Relaxed structures: Hg0.4375Cd0.1875Mg0.375Te/Hg0.5Zn0.0625Cd0.4375Te on CdTe(110)

Each layer is strained to the substrate's lattice, and an alloy is one quasirandom cell.

Bulk Hg0.4375Cd0.1875Mg0.375Te, strained in its (110) plane (3 Cd, 7 Hg, 6 Mg and 16 Te atoms), relaxed in r2SCAN+rVV10:
32
Lattice="9.232 0 0 0 13.056 0 0 0 9.1581" pbc="T T T"
Mg 0.001 6.514 1.142
Mg 4.615 6.529 1.117
Te 2.345 11.424 1.111
Te 6.891 11.422 1.099
Hg 9.229 13.033 1.142
Te 2.31 4.946 1.152
Te 6.921 4.955 1.154
Mg 4.619 13.047 1.152
Te 0.002 1.638 3.435
Te 4.609 1.614 3.418
Cd 2.314 3.271 3.438
Hg 6.917 3.264 3.443
Te 0.007 8.15 3.405
Te 4.607 8.115 3.415
Cd 2.317 9.786 3.415
Hg 6.917 9.782 3.414
Te 2.348 4.924 5.731
Te 6.895 4.935 5.731
Hg 0.005 6.534 5.738
Mg 4.615 6.566 5.726
Te 2.306 11.388 5.739
Te 6.922 11.387 5.745
Hg 4.617 13.039 5.737
Hg 9.226 13.033 5.724
Te 0.001 1.649 8.01
Te 4.611 1.624 8.049
Cd 2.314 3.275 8.024
Hg 6.919 3.273 8.024
Te 4.611 8.172 8.01
Mg 2.308 9.776 8.015
Mg 6.923 9.752 8.013
Te 0.005 8.191 8.062

Bulk Hg0.5Zn0.0625Cd0.4375Te, strained in its (110) plane (7 Cd, 8 Hg, 16 Te and 1 Zn atoms), relaxed in r2SCAN+rVV10:
32
Lattice="9.232 0 0 0 13.056 0 0 0 9.1672" pbc="T T T"
Te 6.925 11.32 1.041
Te 2.309 4.938 1.137
Te 6.918 4.902 1.15
Cd 4.632 6.56 1.117
Hg 9.213 6.561 1.117
Te 2.308 11.42 1.149
Hg 4.646 13.015 1.131
Hg 9.203 13.016 1.13
Te 4.627 1.605 3.441
Te 9.224 1.609 3.436
Cd 6.924 3.25 3.436
Hg 2.309 3.264 3.437
Te 4.618 8.166 3.437
Te 9.23 8.172 3.446
Cd 2.309 9.783 3.439
Cd 6.923 9.798 3.44
Te 2.309 4.942 5.739
Te 6.924 4.906 5.722
Te 2.312 11.426 5.724
Cd 4.644 13.018 5.745
Hg 9.202 13.02 5.744
Cd 4.635 6.558 5.757
Cd 9.215 6.555 5.759
Te 6.919 11.326 5.837
Te -0.001 1.634 8.022
Te 4.614 1.629 8.019
Hg 2.307 3.268 8.022
Hg 6.922 3.259 8.021
Te 4.731 8.259 8.021
Te 9.121 8.264 8.017
Hg 2.309 9.776 8.02
Zn 6.925 9.793 8.021

A superlattice of the two layers (20 Cd, 30 Hg, 12 Mg, 64 Te and 2 Zn atoms), relaxed in r2SCAN:
128
Lattice="9.232 0 0 0 13.056 0 0 0 36.6505" pbc="T T T"
Te 6.893 11.355 1.005
Te 2.31 4.994 1.138
Te 6.92 4.967 1.143
Mg 4.628 6.548 1.128
Mg 9.219 6.534 1.13
Mg 4.645 13.025 1.144
Hg 9.204 13.008 1.14
Te 2.344 11.451 1.169
Te 4.612 1.609 3.397
Te 9.228 1.641 3.421
Cd 2.315 3.28 3.41
Hg 6.914 3.274 3.43
Te 4.605 8.111 3.429
Te 0.005 8.151 3.393
Cd 2.317 9.779 3.438
Hg 6.914 9.781 3.372
Te 2.348 4.926 5.714
Te 6.889 4.941 5.723
Hg 0.002 6.537 5.725
Mg 4.612 6.562 5.733
Te 6.92 11.383 5.716
Hg 4.617 13.04 5.726
Hg 9.222 13.036 5.715
Te 2.303 11.389 5.755
Te 4.611 1.624 8.04
Te 9.231 1.655 7.999
Cd 2.314 3.277 8.009
Hg 6.915 3.279 8.014
Te 0.003 8.2 8.045
Te 4.614 8.175 8.005
Mg 2.312 9.768 8.018
Mg 6.921 9.756 7.993
Te 6.889 11.421 10.235
Te 2.308 4.957 10.29
Te 6.917 4.97 10.295
Mg 0 6.515 10.265
Mg 4.61 6.534 10.264
Te 2.35 11.426 10.256
Mg 4.622 13.043 10.293
Hg 9.229 13.034 10.286
Te 4.608 1.618 12.546
Te 0.006 8.15 12.52
Te 0.001 1.641 12.578
Cd 2.313 3.278 12.575
Hg 6.915 3.272 12.579
Te 4.604 8.107 12.562
Cd 2.317 9.784 12.555
Hg 6.914 9.777 12.551
Te 2.345 4.926 14.873
Te 6.893 4.939 14.871
Hg 0.002 6.535 14.853
Mg 4.612 6.555 14.867
Te 2.305 11.385 14.881
Te 6.92 11.384 14.887
Hg 4.616 13.038 14.864
Hg 9.224 13.032 14.868
Te 0.002 8.225 17.144
Te 4.614 8.191 17.119
Te 4.611 1.635 17.158
Te 9.231 1.641 17.159
Cd 2.303 3.272 17.166
Hg 6.923 3.274 17.161
Mg 2.32 9.778 17.15
Mg 6.912 9.771 17.165
Cd 4.618 6.548 19.43
Hg 9.226 6.552 19.433
Te 2.308 11.391 19.415
Te 2.309 4.906 19.466
Te 6.92 4.908 19.47
Te 6.925 11.378 19.452
Hg 4.623 13.035 19.453
Hg 9.226 13.036 19.452
Te 4.618 8.163 21.749
Cd 2.309 9.787 21.738
Te 4.625 1.606 21.775
Te 9.229 1.61 21.766
Cd 6.925 3.248 21.759
Hg 2.31 3.259 21.775
Te 0 8.168 21.766
Cd 6.925 9.796 21.799
Te 6.925 4.905 24.046
Te 2.313 11.418 24.038
Te 2.311 4.944 24.07
Cd 4.636 6.559 24.078
Cd 9.217 6.554 24.086
Cd 4.642 13.013 24.077
Hg 9.203 13.013 24.072
Te 6.919 11.326 24.187
Te 0.002 1.632 26.349
Hg 6.923 3.255 26.348
Te 4.734 8.255 26.348
Te 9.123 8.261 26.348
Hg 2.312 9.771 26.343
Te 4.613 1.627 26.351
Hg 2.308 3.268 26.353
Zn 6.928 9.788 26.363
Te 6.927 11.319 28.546
Te 2.31 4.938 28.637
Te 6.919 4.899 28.647
Cd 4.634 6.559 28.616
Hg 9.214 6.559 28.617
Te 2.309 11.414 28.645
Hg 4.647 13.011 28.633
Hg 9.204 13.011 28.625
Te 4.627 1.6 30.948
Te 9.226 1.606 30.933
Cd 6.925 3.246 30.936
Hg 2.311 3.262 30.937
Te 4.62 8.163 30.941
Cd 2.31 9.78 30.942
Cd 6.925 9.795 30.942
Te -0.001 8.168 30.953
Te 2.312 4.943 33.238
Te 6.926 4.907 33.221
Te 2.313 11.417 33.236
Hg 9.204 13.015 33.243
Cd 4.636 6.563 33.269
Cd 9.217 6.562 33.276
Te 6.918 11.327 33.333
Cd 4.641 13.021 33.26
Te 0.001 1.642 35.517
Hg 2.313 3.271 35.52
Hg 6.919 3.263 35.525
Hg 2.311 9.76 35.536
Zn 6.933 9.773 35.502
Te 4.615 1.616 35.555
Te 4.738 8.239 35.553
Te 9.123 8.242 35.562
